Relaxed crystal structures

La6Sc4Al5SiO23N (C2), relaxed in HSE06:
{"group": "C2", "cell": {"a": 12.651, "b": 18.013, "c": 10.996, "beta": 125.3}, "sites": [["La", "2a", 0, 0.0006, 0], ["La", "2a", 0, 0.5, 0], ["La", "2b", 0, 0.2516, 0.5], ["La", "2b", 0, 0.7486, 0.5], ["La", "4c", -0.0643, -0.0643, -0.3757], ["La", "4c", 0.3112, 0.0597, 0.3687], ["La", "4c", 0.1885, -0.3113, 0.1291], ["La", "4c", 0.0614, 0.3111, -0.1277], ["Sc", "4c", -0.2496, -0.1226, -0.2458], ["Sc", "4c", -0.0006, 0.1254, 0.2513], ["Sc", "4c", 0.5012, 0.1246, 0.2533], ["Sc", "4c", 0.2481, -0.1253, -0.2515], ["Si", "4c", 0.2499, -0.0004, 0.0053], ["Al", "4c", 0.25, 0.7499, 0.499], ["Al", "4c", -0.1875, 0.0616, -0.6246], ["Al", "4c", 0.4373, -0.0625, 0.6263], ["Al", "4c", 0.0636, -0.1885, -0.1245], ["Al", "4c", 0.1867, 0.1875, 0.1244], ["N", "4c", -0.2356, -0.0217, -0.1443], ["O", "4c", -0.1002, 0.0228, 0.1406], ["O", "4c", -0.0508, -0.1177, -0.1644], ["O", "4c", 0.1094, 0.1186, 0.165], ["O", "4c", -0.293, -0.0663, -0.4408], ["O", "4c", 0.1433, 0.0635, 0.4376], ["O", "4c", -0.2668, -0.2289, -0.353], ["O", "4c", 0.0861, 0.2275, 0.3533], ["O", "4c", -0.451, -0.1346, -0.3372], ["O", "4c", -0.1127, 0.1327, 0.3365], ["O", "4c", -0.2082, -0.1872, -0.0606], ["O", "4c", -0.1454, 0.1849, 0.061], ["O", "4c", 0.6366, 0.1776, 0.4535], ["O", "4c", 0.183, -0.1773, -0.4538], ["O", "4c", 0.3531, 0.1675, 0.2655], ["O", "4c", 0.0871, -0.1688, -0.2669], ["O", "4c", 0.5134, 0.0305, 0.3726], ["O", "4c", 0.1395, -0.0313, -0.3711], ["O", "4c", 0.3555, 0.0681, 0.0432], ["O", "4c", 0.3089, -0.0676, -0.0466], ["O", "4c", 0.6451, 0.0812, 0.2317], ["O", "4c", 0.4147, -0.082, -0.2291], ["O", "4c", 0.489, 0.2182, 0.1283], ["O", "4c", 0.3604, -0.2188, -0.1282]]}

La5YSc4Al5SiO23N (C2), relaxed in HSE06:
{"group": "C2", "cell": {"a": 12.54, "b": 17.974, "c": 10.933, "beta": 125.15}, "sites": [["La", "2a", 0, 0.0006, 0], ["Y", "2a", 0, 0.4999, 0], ["Y", "2b", 0, 0.2539, 0.5], ["La", "2b", 0, 0.7484, 0.5], ["La", "4c", -0.0639, -0.0643, -0.3756], ["La", "4c", 0.3111, 0.0598, 0.369], ["La", "4c", 0.189, -0.3116, 0.1294], ["La", "4c", 0.0617, 0.3111, -0.1278], ["Sc", "4c", -0.2525, -0.1229, -0.248], ["Sc", "4c", -0.0016, 0.1256, 0.2545], ["Sc", "4c", 0.5025, 0.1235, 0.2522], ["Sc", "4c", 0.2508, -0.1245, -0.2507], ["Si", "4c", 0.2543, -0.0005, 0.0051], ["Al", "4c", 0.2542, 0.7499, 0.4988], ["Al", "4c", -0.1887, 0.0612, -0.6259], ["Al", "4c", 0.4379, -0.0625, 0.6271], ["Al", "4c", 0.0633, -0.1885, -0.1248], ["Al", "4c", 0.1865, 0.1871, 0.1246], ["N", "4c", -0.2387, -0.022, -0.1439], ["O", "4c", -0.1037, 0.0228, 0.141], ["O", "4c", -0.0519, -0.1178, -0.1648], ["O", "4c", 0.1085, 0.1186, 0.1657], ["O", "4c", -0.2927, -0.0661, -0.4411], ["O", "4c", 0.1443, 0.0631, 0.4381], ["O", "4c", -0.2764, -0.2287, -0.3561], ["O", "4c", 0.0796, 0.2278, 0.357], ["O", "4c", -0.4551, -0.1369, -0.3431], ["O", "4c", -0.1125, 0.1342, 0.3408], ["O", "4c", -0.2089, -0.1868, -0.06], ["O", "4c", -0.1468, 0.1841, 0.0605], ["O", "4c", 0.6397, 0.1775, 0.4529], ["O", "4c", 0.1862, -0.1775, -0.4536], ["O", "4c", 0.354, 0.1672, 0.2656], ["O", "4c", 0.0881, -0.1687, -0.2669], ["O", "4c", 0.5134, 0.0306, 0.3731], ["O", "4c", 0.1392, -0.0317, -0.3713], ["O", "4c", 0.3628, 0.0668, 0.043], ["O", "4c", 0.3166, -0.0666, -0.0463], ["O", "4c", 0.643, 0.0782, 0.2254], ["O", "4c", 0.4193, -0.0796, -0.2233], ["O", "4c", 0.491, 0.2186, 0.1298], ["O", "4c", 0.3612, -0.2195, -0.1295]]}

La5YSc3Al6HfO23N (C2), relaxed in HSE06:
{"group": "C2", "cell": {"a": 12.621, "b": 17.993, "c": 10.982, "beta": 125.32}, "sites": [["La", "2a", 0, 0.0006, 0], ["Y", "2a", 0, 0.4944, 0], ["Y", "2b", 0, 0.2404, 0.5], ["La", "2b", 0, 0.7441, 0.5], ["La", "4c", -0.0592, -0.0671, -0.373], ["La", "4c", 0.3115, 0.0567, 0.3706], ["La", "4c", 0.1873, -0.3203, 0.1249], ["La", "4c", 0.0603, 0.3066, -0.1252], ["Hf", "4c", -0.2511, -0.1264, -0.2467], ["Sc", "4c", -0.0006, 0.1199, 0.253], ["Sc", "4c", 0.5028, 0.1179, 0.2506], ["Sc", "4c", 0.2526, -0.1288, -0.2497], ["Al", "4c", 0.2541, -0.0052, 0.0018], ["Al", "4c", 0.2539, 0.7451, 0.4996], ["Al", "4c", -0.1871, 0.0569, -0.6239], ["Al", "4c", 0.4389, -0.0675, 0.6272], ["Al", "4c", 0.063, -0.1948, -0.1267], ["Al", "4c", 0.1882, 0.1827, 0.1255], ["N", "4c", -0.2344, -0.0275, -0.1515], ["O", "4c", -0.0889, 0.0177, 0.1504], ["O", "4c", -0.0547, -0.126, -0.1677], ["O", "4c", 0.1097, 0.1152, 0.1661], ["O", "4c", -0.2947, -0.0729, -0.4408], ["O", "4c", 0.1459, 0.0587, 0.4389], ["O", "4c", -0.278, -0.2343, -0.3575], ["O", "4c", 0.08, 0.2231, 0.3574], ["O", "4c", -0.4507, -0.1408, -0.34], ["O", "4c", -0.11, 0.1296, 0.3427], ["O", "4c", -0.2068, -0.1912, -0.0608], ["O", "4c", -0.1479, 0.1795, 0.0595], ["O", "4c", 0.6396, 0.173, 0.4538], ["O", "4c", 0.1849, -0.1823, -0.4554], ["O", "4c", 0.3548, 0.1623, 0.2658], ["O", "4c", 0.0898, -0.1729, -0.2648], ["O", "4c", 0.5131, 0.0252, 0.3733], ["O", "4c", 0.1379, -0.0359, -0.3725], ["O", "4c", 0.3714, 0.066, 0.0428], ["O", "4c", 0.326, -0.0764, -0.0454], ["O", "4c", 0.6468, 0.074, 0.2304], ["O", "4c", 0.417, -0.0857, -0.2294], ["O", "4c", 0.4917, 0.2137, 0.1303], ["O", "4c", 0.3615, -0.2249, -0.1302]]}

La5LuYSc3Al5SiO23N (C2), relaxed in HSE06:
{"group": "C2", "cell": {"a": 12.588, "b": 18.057, "c": 10.97, "beta": 125.2}, "sites": [["La", "2a", 0, 0.0006, 0], ["Y", "2a", 0, 0.4953, 0], ["Y", "2b", 0, 0.2437, 0.5], ["La", "2b", 0, 0.7456, 0.5], ["La", "4c", -0.0613, -0.0668, -0.3745], ["La", "4c", 0.3116, 0.0577, 0.3705], ["La", "4c", 0.1883, -0.3169, 0.1269], ["La", "4c", 0.0583, 0.3061, -0.1296], ["Lu", "4c", -0.2531, -0.1271, -0.2491], ["Sc", "4c", -0.0017, 0.1216, 0.2537], ["Sc", "4c", 0.503, 0.12, 0.2527], ["Sc", "4c", 0.2507, -0.1279, -0.2505], ["Si", "4c", 0.2538, -0.0024, 0.0036], ["Al", "4c", 0.2549, 0.745, 0.5011], ["Al", "4c", -0.1883, 0.0578, -0.6251], ["Al", "4c", 0.4359, -0.065, 0.6296], ["Al", "4c", 0.065, -0.1931, -0.127], ["Al", "4c", 0.1872, 0.1837, 0.1248], ["N", "4c", -0.2374, -0.0206, -0.1419], ["O", "4c", -0.1034, 0.0203, 0.1432], ["O", "4c", -0.0449, -0.1207, -0.1624], ["O", "4c", 0.1088, 0.116, 0.1665], ["O", "4c", -0.2901, -0.0666, -0.4458], ["O", "4c", 0.1431, 0.0602, 0.4378], ["O", "4c", -0.2782, -0.2366, -0.3589], ["O", "4c", 0.0793, 0.2229, 0.3554], ["O", "4c", -0.4624, -0.1409, -0.3449], ["O", "4c", -0.1116, 0.1305, 0.3415], ["O", "4c", -0.2109, -0.1934, -0.0558], ["O", "4c", -0.1462, 0.1798, 0.0602], ["O", "4c", 0.6391, 0.1736, 0.4545], ["O", "4c", 0.1881, -0.1816, -0.4524], ["O", "4c", 0.3541, 0.1638, 0.265], ["O", "4c", 0.0879, -0.1727, -0.27], ["O", "4c", 0.5131, 0.0273, 0.3719], ["O", "4c", 0.1396, -0.035, -0.3717], ["O", "4c", 0.3635, 0.064, 0.0412], ["O", "4c", 0.3149, -0.0691, -0.047], ["O", "4c", 0.6441, 0.0752, 0.2274], ["O", "4c", 0.4198, -0.0825, -0.2193], ["O", "4c", 0.4921, 0.215, 0.1313], ["O", "4c", 0.3606, -0.2231, -0.1291]]}

La5YSc4Al5SiO23N (P1), relaxed in HSE06:
{"group": "P1", "cell": {"a": 10.955, "b": 10.926, "c": 10.965, "alpha": 109.34, "beta": 109.67, "gamma": 109.6}, "sites": [["La", "1a", -0.0006, 0.0006, 0], ["La", "1a", -0.4989, 0.5018, 0.0032], ["La", "1a", -0.2452, 0.2565, 0.5021], ["La", "1a", -0.7429, 0.7565, 0.5043], ["La", "1a", 0.0053, -0.1226, -0.3732], ["La", "1a", 0.1315, 0.0045, 0.3792], ["La", "1a", 0.2521, 0.3804, 0.3781], ["La", "1a", -0.3681, -0.2467, -0.369], ["La", "1a", -0.2466, 0.3771, -0.1267], ["La", "1a", -0.3768, 0.2519, 0.1232], ["Y", "1a", 0.5012, -0.1206, 0.1314], ["Y", "1a", 0.1274, -0.4917, -0.1285], ["Sc", "1a", -0.1206, -0.3682, -0.2437], ["Sc", "1a", 0.38, 0.1264, 0.2505], ["Sc", "1a", -0.127, 0.1278, 0.2506], ["Sc", "1a", -0.1187, 0.1342, -0.2465], ["Sc", "1a", 0.3769, 0.6287, 0.2508], ["Sc", "1a", -0.619, -0.3684, -0.2444], ["Sc", "1a", 0.3786, 0.1317, -0.2426], ["Sc", "1a", -0.1189, -0.3696, 0.2529], ["Si", "1a", 0.258, 0.2534, 0.0015], ["Si", "1a", -0.2465, -0.2455, -0.0021], ["Al", "1a", -0.4968, 1.0032, 0.4995], ["Al", "1a", -0.9928, 0.5058, -0.4944], ["Al", "1a", -0.2486, -0.1213, -0.6259], ["Al", "1a", 0.1295, 0.2574, 0.6309], ["Al", "1a", 0.504, 0.3791, 0.626], ["Al", "1a", -0.3703, -0.4952, -0.6236], ["Al", "1a", 0.2578, -0.1224, -0.1196], ["Al", "1a", 0.1305, -0.2485, 0.123], ["Al", "1a", 0.0033, 0.3793, 0.1247], ["Al", "1a", -0.3701, 0.0042, -0.1217], ["N", "1a", -0.209, -0.2524, -0.1408], ["N", "1a", 0.3919, 0.2477, -0.0394], ["O", "1a", 0.2624, 0.2182, 0.1401], ["O", "1a", -0.2376, -0.3734, 0.0474], ["O", "1a", -0.1177, -0.0718, 0.1439], ["O", "1a", 0.0799, 0.1252, -0.1347], ["O", "1a", 0.0724, -0.1623, -0.1594], ["O", "1a", 0.1721, -0.0611, 0.1646], ["O", "1a", -0.0037, 0.2314, 0.1652], ["O", "1a", -0.2224, 0.0137, -0.1614], ["O", "1a", -0.2218, -0.3546, -0.4378], ["O", "1a", 0.3615, 0.232, 0.438], ["O", "1a", 0.0822, 0.2141, 0.4423], ["O", "1a", -0.203, -0.0729, -0.437], ["O", "1a", -0.0245, -0.4886, -0.3439], ["O", "1a", 0.4974, 0.0363, 0.349], ["O", "1a", -0.1352, 0.3201, 0.3579], ["O", "1a", -0.3102, 0.1455, -0.3534], ["O", "1a", -0.312, -0.5812, -0.3387], ["O", "1a", 0.5845, 0.3184, 0.3374], ["O", "1a", -0.2514, 0.0219, 0.3306], ["O", "1a", -0.0133, 0.2598, -0.326], ["O", "1a", -0.012, -0.3944, -0.0634], ["O", "1a", 0.4007, 0.0182, 0.0688], ["O", "1a", -0.3326, 0.0385, 0.0616], ["O", "1a", -0.0317, 0.3399, -0.059], ["O", "1a", 0.463, 0.8171, 0.4546], ["O", "1a", -0.8071, -0.4547, -0.4506], ["O", "1a", 0.3622, 0.0098, -0.4564], ["O", "1a", 0.0002, -0.3541, 0.4577], ["O", "1a", 0.189, 0.5259, 0.2689], ["O", "1a", -0.5166, -0.1819, -0.2642], ["O", "1a", 0.2605, -0.082, -0.2644], ["O", "1a", 0.0861, -0.2521, 0.2651], ["O", "1a", 0.4834, 0.5443, 0.3716], ["O", "1a", -0.5407, -0.4776, -0.3694], ["O", "1a", 0.1705, 0.1122, -0.3692], ["O", "1a", -0.1055, -0.1649, 0.3714], ["O", "1a", 0.2832, 0.4257, 0.0452], ["O", "1a", -0.4184, -0.2772, -0.0373], ["O", "1a", 0.5624, 0.735, 0.2295], ["O", "1a", -0.7268, -0.5542, -0.2232], ["O", "1a", 0.4994, 0.3375, -0.2311], ["O", "1a", -0.3236, -0.4865, 0.2372], ["O", "1a", 0.2756, 0.7094, 0.1211], ["O", "1a", -0.6994, -0.2672, -0.1167], ["O", "1a", 0.5862, 0.1455, -0.1291], ["O", "1a", -0.1384, -0.5756, 0.1289]]}
